Relaxed surfaces of MgOs2O6 (P42/mnm)

Miller indices refer to the conventional cell with roughly a = 4.6 Å, c = 9.1 Å. A slab's termination, or an adsorbate's site, needn't be the most stable one. Unless it was free, the lattice is the bulk crystal's, which may come from another functional.

A (110) slab (8 Mg, 48 O and 16 Os atoms, net moment 3.8 μB), relaxed in r2SCAN:
72
Lattice="6.5195 0 0 0 9.1504 0 0 0 26.7872" pbc="T T F"
O 0 6.253 7.132
O 0 2.87 7.178
O 0 9.112 7.321
Mg 0 4.54 8.31
Os 0 1.547 8.417
O 1.986 1.575 8.437
O 4.534 1.575 8.437
O 2.064 4.571 8.424
O 4.456 4.571 8.424
O 1.99 7.546 8.391
O 4.53 7.546 8.391
Os 0 7.55 8.353
Os 3.26 3.019 8.642
Os 3.26 6.111 8.655
Mg 3.26 9.136 8.663
O 0 9.093 9.684
O 0 2.983 9.754
O 0 6.285 9.769
O 3.26 3.021 10.497
O 3.26 6.127 10.525
O 3.26 0.023 10.628
Mg 0 0.016 11.682
O 1.323 1.628 11.746
O 5.197 1.628 11.746
Os 0 3.033 11.695
O 1.184 4.593 11.701
O 5.335 4.593 11.701
Os 0 6.167 11.731
Os 3.26 1.562 11.832
O 1.344 7.545 11.784
O 5.176 7.545 11.784
Os 3.26 7.614 11.821
Mg 3.26 4.582 11.879
O 3.26 0.029 13.023
O 3.26 2.987 13.135
O 3.26 6.128 13.128
O 0 2.987 13.652
O 0 6.128 13.659
O 0 0.029 13.764
Mg 0 4.582 14.909
Os 0 1.562 14.955
O 1.937 1.628 15.041
O 4.582 1.628 15.041
O 1.916 7.545 15.003
O 4.604 7.545 15.003
Os 0 7.614 14.966
Mg 3.26 0.016 15.105
Os 3.26 3.033 15.092
O 2.076 4.593 15.086
O 4.444 4.593 15.086
Os 3.26 6.167 15.057
O 0 0.023 16.159
O 0 3.021 16.29
O 0 6.127 16.262
O 3.26 2.983 17.033
O 3.26 6.285 17.018
O 3.26 9.093 17.103
Os 0 3.019 18.145
Os 0 6.111 18.132
Mg 0 9.136 18.124
Os 3.26 1.547 18.37
O 1.274 1.575 18.351
O 5.245 1.575 18.351
O 1.196 4.571 18.363
O 5.324 4.571 18.363
O 1.27 7.546 18.396
O 5.249 7.546 18.396
Os 3.26 7.55 18.434
Mg 3.26 4.54 18.477
O 3.26 9.112 19.466
O 3.26 2.87 19.609
O 3.26 6.253 19.656

A (111) slab (8 Mg, 48 O and 16 Os atoms, net moment 4 μB), relaxed in r2SCAN with the first 26 atoms held:
72
Lattice="6.5195 0 0 3.2597 9.7137 0 0 0 26.9445" pbc="T T F"
Mg 3.26 7.526 11.378
O 6.519 4.284 11.618
O 4.574 9.035 11.915
Os 6.519 8.997 11.902
O 8.465 9.035 11.915
O 3.26 4.072 12.213
Os 6.519 0.651 12.389
O 6.519 7.128 12.495
O 1.186 2.122 12.913
Mg 3.26 2.122 12.913
O 5.334 2.122 12.913
O 3.26 6.83 13.331
Os 6.519 3.593 13.437
O 3.26 0.172 13.613
O 5.205 4.923 13.911
O 7.833 4.923 13.911
Os 3.26 4.961 13.924
O 3.26 9.673 14.208
Mg 6.519 6.432 14.448
O 3.26 3.19 14.689
Os 3.26 7.903 14.972
O 5.205 7.941 14.986
O 7.833 7.941 14.986
O 6.519 2.978 15.284
Os 6.519 9.271 15.46
O 3.26 6.034 15.565
O 8.485 6.088 6.35
O 5.774 7.364 7.157
O 9.36 8.922 7.264
Os 7.085 6.233 7.532
Os 2.721 7.143 7.886
O 6.382 2.086 8.062
Mg 6.363 8.723 8.485
O 3.264 5.546 8.654
O 4.46 0.426 8.842
Os 6.425 0.423 8.773
O 1.875 0.507 8.757
O 6.599 5.213 9.009
Os 3.201 1.763 9.447
O 3.283 8.173 9.441
O 4.43 3.23 9.806
Mg 6.502 3.209 9.757
O 2.05 3.281 9.777
O 6.498 7.907 10.246
Os 3.282 4.718 10.376
O 6.508 1.283 10.532
O 4.614 6.003 10.856
O 8.468 6.02 10.872
Os 6.538 6.061 10.893
O 3.234 1.096 11.206
O 2.061 1.031 15.942
O 4.453 1.03 15.963
Mg 6.515 1.093 15.986
O 6.528 5.748 16.375
Os 3.26 2.461 16.596
O 3.231 8.836 16.703
O 1.978 3.914 17.028
O 4.564 3.886 17.038
Os 6.535 3.906 17.018
O 6.511 8.502 17.263
Mg 3.296 5.416 17.435
O 6.55 2.256 17.709
O 4.563 6.84 18.14
O 8.562 6.85 18.143
O 3.208 1.802 18.235
Os 6.55 6.822 18.185
Os 3.279 8.373 18.515
O 6.551 5.011 18.622
O 8.458 9.433 18.996
Mg 6.501 9.641 18.963
O 4.578 9.188 19.37
O 6.594 7.607 19.767

A (100) slab (6 Mg, 36 O and 12 Os atoms), relaxed in r2SCAN:
54
Lattice="4.61 0 0 0 9.1504 0 0 0 27.7632" pbc="T T F"
O 1.975 2.732 6.991
O 1.719 6.229 7.004
O 1.47 9.113 7.259
Mg 2.277 4.55 8.139
Os 2.163 7.553 8.119
Os 2.175 1.487 8.228
O 3.295 0.073 8.784
O 3.281 6.162 8.949
O 3.216 2.978 9.075
O 0.86 1.554 9.494
O 0.81 4.614 9.521
O 0.964 7.599 9.543
Os 4.553 3.058 10.443
Os 4.568 6.143 10.42
Mg 4.522 0.013 10.487
O 3.624 1.568 11.345
O 3.719 4.625 11.272
O 3.597 7.557 11.306
O 1.328 2.977 11.775
O 1.307 6.179 11.821
O 1.409 0.018 11.884
Os 2.266 1.582 12.721
Mg 2.26 4.597 12.745
Os 2.25 7.605 12.73
O 3.097 0.012 13.563
O 3.2 3.002 13.642
O 3.194 6.21 13.648
O 0.889 1.635 14.115
O 0.895 7.577 14.121
O 0.792 4.588 14.2
Mg 4.565 0.022 15.019
Os 4.555 3.03 15.033
Os 4.571 6.157 15.042
O 3.612 1.604 15.942
O 3.714 4.594 15.879
O 3.632 7.552 15.988
O 1.319 6.143 16.418
O 1.414 0.05 16.491
O 1.292 2.982 16.457
Os 2.263 1.568 17.343
Mg 2.217 4.588 17.276
Os 2.248 7.633 17.321
O 3.115 0.039 18.243
O 3.269 3.023 18.22
O 3.165 6.129 18.269
O 0.911 7.553 18.689
O 0.976 1.587 18.814
O 0.99 4.648 18.979
Os 4.48 6.063 19.535
Os 4.468 2.977 19.644
Mg 4.582 9.125 19.625
O 3.775 4.538 20.504
O 4.024 1.654 20.759
O 4.279 7.307 20.773

A (101) slab (6 Mg, 36 O and 12 Os atoms), relaxed in r2SCAN:
54
Lattice="4.61 0 0 0 10.246 0 0 0 26.9487" pbc="T T F"
O 0.451 10.051 7.082
O 3.447 6.45 7.339
Mg 4.544 8.095 7.582
O 0.784 2.311 8.533
Os 0.099 0.55 8.689
Os 2.516 5.761 8.708
O 1.433 7.538 8.686
O 3.347 4.11 8.778
O 3.592 9.196 8.902
O 1.041 5.048 9.701
Os 0.04 3.365 9.965
O 1.335 10.219 9.967
O 3.756 1.622 10.081
Os 2.278 8.535 10.146
O 3.164 6.776 10.181
O 1.42 2.837 11.257
Mg 0.051 6.057 11.409
O 0.908 7.924 11.353
Mg 2.364 0.996 11.468
O 3.73 4.241 11.458
O 3.235 9.393 11.592
Os 2.364 3.654 12.719
O 1.514 5.424 12.659
O 0.879 0.319 12.765
Os 0.009 8.802 12.815
O 3.307 1.989 12.979
O 3.706 7.109 12.955
O 1.002 3.009 13.968
O 1.4 8.135 13.991
Os 2.315 6.442 14.132
Os 0.059 1.344 14.227
O 3.184 4.678 14.182
O 3.819 9.819 14.287
O 0.931 5.851 15.354
O 1.425 0.757 15.489
Mg 0.059 4.001 15.478
Mg 2.357 9.187 15.538
O 3.214 7.32 15.593
O 3.725 2.161 15.689
Os 4.583 6.709 16.8
O 0.86 8.468 16.766
O 1.451 3.375 16.866
Os 2.345 1.633 16.982
O 3.641 5.025 16.98
O 3.347 10.196 17.246
O 1.287 6.048 18.044
O 1.043 0.887 18.169
Os 0.212 9.482 18.239
Os 2.404 4.448 18.258
O 3.738 7.706 18.261
O 3.09 2.687 18.414
Mg 2.239 7.148 19.365
O 1.143 8.793 19.608
O 2.756 5.193 19.865
